Relaxed structures from a DFT study of one Li atom on free-standing graphene with a six-atom hole (one ring) whose 6 rim atoms are replaced by N

They can include metastable forms and reference structures, such as a clean host or a free molecule. Learned potentials proposed many of the starting structures, and made any amorphous part.

A slab (C60LiN6), relaxed in r2SCAN+rVV10:
67
Lattice="14.7285 0 0 -7.3642 12.7552 0 0 0 14" pbc="T T F"
C 3.617 0.734 0.024
C 6.131 0.698 0.019
C 8.607 0.698 0.018
C 11.117 0.726 0.021
N 2.456 1.412 0.027
C 4.887 1.402 0.023
C 7.366 1.404 0.019
C 9.846 1.399 0.019
N 12.282 1.403 0.023
C 12.289 2.748 0.025
N 0.007 2.826 0.031
C 2.454 2.755 0.03
C 4.9 2.819 0.026
C 7.368 2.824 0.022
C 9.838 2.816 0.021
C -1.161 3.492 0.029
C 1.171 3.495 0.031
C 3.666 3.517 0.029
C 6.135 3.533 0.026
C 8.598 3.533 0.023
C 11.07 3.515 0.024
C -1.216 4.926 0.029
C 1.225 4.926 0.03
C 3.679 4.943 0.03
C 6.139 4.95 0.029
C 11.057 4.942 0.026
C 8.597 4.952 0.026
C 0.003 5.646 0.03
C -2.449 5.652 0.028
C 2.453 5.651 0.028
C 4.905 5.66 0.03
C 7.366 5.666 0.029
C 9.825 5.664 0.026
C -2.455 7.074 0.027
C 0.005 7.073 0.028
C 2.461 7.071 0.026
C 4.913 7.082 0.03
C 7.366 7.09 0.03
C 9.818 7.09 0.027
C -3.687 7.796 0.026
C -1.227 7.786 0.026
C 1.229 7.785 0.026
C 3.689 7.789 0.027
C 6.141 7.806 0.03
C 8.584 7.817 0.028
C -3.699 9.219 0.024
C -1.228 9.206 0.023
C 1.236 9.205 0.023
C 3.703 9.214 0.026
C 6.184 9.232 0.029
C 8.534 9.251 0.027
C -2.468 9.921 0.021
C 0.002 9.914 0.021
C 2.47 9.917 0.023
N 7.354 9.923 0.028
C -4.917 9.984 0.025
C 4.915 9.965 0.027
N -4.913 11.331 0.024
C -2.478 11.337 0.019
C 0.005 11.334 0.018
C 2.49 11.336 0.021
N 4.929 11.324 0.025
C -3.752 12.01 0.022
C -1.237 12.04 0.017
C 1.243 12.04 0.018
C 3.758 12.009 0.022
Li 6.943 12.009 0.025

A slab (C60LiN6), relaxed in r2SCAN+rVV10:
67
Lattice="14.7285 0 0 -7.3642 12.7552 0 0 0 14" pbc="T T F"
Li -0.354 0.73 0.021
C 3.612 0.726 0.017
C 6.13 0.695 0.019
C 8.611 0.696 0.022
C 11.124 0.725 0.023
N 2.446 1.405 0.016
C 4.883 1.399 0.019
C 7.368 1.401 0.023
C 9.852 1.398 0.025
N 12.29 1.41 0.024
N -0.002 2.814 0.019
C 2.452 2.755 0.016
C 4.899 2.816 0.021
C 7.368 2.821 0.027
C 9.837 2.816 0.029
C 12.285 2.766 0.026
C -1.173 3.498 0.022
C 1.176 3.489 0.016
C 3.665 3.515 0.017
C 6.134 3.529 0.025
C 8.598 3.53 0.029
C 11.066 3.52 0.029
C -1.218 4.928 0.019
C 1.226 4.92 0.013
C 3.679 4.941 0.016
C 6.141 4.949 0.025
C 11.056 4.944 0.029
C 8.596 4.95 0.031
C 0.005 5.644 0.014
C 2.455 5.647 0.012
C -2.45 5.651 0.023
C 4.908 5.661 0.019
C 7.366 5.662 0.029
C 9.824 5.663 0.03
C -2.454 7.074 0.019
C 0.007 7.07 0.011
C 2.465 7.071 0.011
C 4.917 7.083 0.018
C 7.367 7.09 0.027
C 9.819 7.085 0.028
C -3.686 7.793 0.022
C -1.224 7.784 0.012
C 1.233 7.784 0.01
C 3.692 7.791 0.013
C 6.145 7.808 0.022
C 8.587 7.809 0.027
C -3.696 9.218 0.018
C -1.225 9.202 0.01
C 1.238 9.202 0.009
C 3.708 9.219 0.013
C 6.203 9.24 0.02
C 8.535 9.244 0.023
C -2.464 9.918 0.013
C 0.005 9.911 0.009
C 2.474 9.917 0.011
N 7.366 9.91 0.021
C -4.914 9.983 0.02
C 4.922 9.982 0.017
N -4.905 11.326 0.019
C -2.473 11.334 0.014
C 0.007 11.331 0.012
C 2.486 11.334 0.015
N 4.92 11.329 0.019
C -3.747 12.004 0.016
C -1.234 12.036 0.014
C 1.243 12.037 0.016
C 3.755 12.004 0.019

A slab (C60LiN6), relaxed in r2SCAN+rVV10:
67
Lattice="14.7285 0 0 -7.3642 12.7552 0 0 0 14" pbc="T T F"
C 3.613 0.742 7.01
C 6.125 0.709 7.028
C 8.602 0.709 7.031
C 11.114 0.741 7.019
N 2.449 1.417 7.002
C 4.882 1.412 7.021
C 7.361 1.414 7.031
C 9.84 1.411 7.024
N 12.272 1.419 7.007
N 0.002 2.835 6.99
C 2.446 2.764 6.999
C 4.894 2.829 7.018
C 7.362 2.835 7.025
C 9.832 2.827 7.013
C 12.282 2.763 6.996
C -1.167 3.501 6.985
C 1.165 3.506 6.989
C 3.66 3.527 7.006
C 6.13 3.544 7.019
C 8.592 3.543 7.014
C 11.064 3.527 6.996
C -1.22 4.936 6.974
C 1.222 4.938 6.983
C 3.675 4.955 6.999
C 6.135 4.962 7.008
C 8.592 4.962 6.999
C 11.053 4.952 6.982
C -2.452 5.66 6.971
C 0 5.656 6.975
C 2.45 5.662 6.989
C 4.903 5.674 7.002
C 7.361 5.676 6.999
C 9.821 5.671 6.984
C -2.457 7.083 6.969
C 0.002 7.083 6.976
C 2.46 7.085 6.99
C 4.913 7.099 6.998
C 7.363 7.101 6.991
C 9.817 7.094 6.976
C -3.689 7.801 6.971
C -1.229 7.795 6.974
C 1.226 7.796 6.987
C 3.688 7.804 6.997
C 6.142 7.826 6.995
C 8.585 7.818 6.982
C -3.699 9.226 6.979
C -1.231 9.215 6.987
C 1.233 9.216 7
C 3.702 9.23 7.004
C 8.541 9.248 6.984
C 6.191 9.256 6.996
C -2.47 9.929 6.989
C -0.001 9.924 7.002
C 2.467 9.93 7.01
N 7.369 9.932 6.991
C -4.917 9.981 6.984
C 4.915 9.99 7.006
N -4.922 11.337 6.994
C -2.484 11.347 7.005
C 0 11.344 7.019
C 2.483 11.347 7.021
N 4.92 11.34 7.012
C -3.757 12.02 7.003
C -1.243 12.05 7.019
C 1.237 12.05 7.027
C 3.755 12.019 7.02
Li 7.707 12.014 6.999
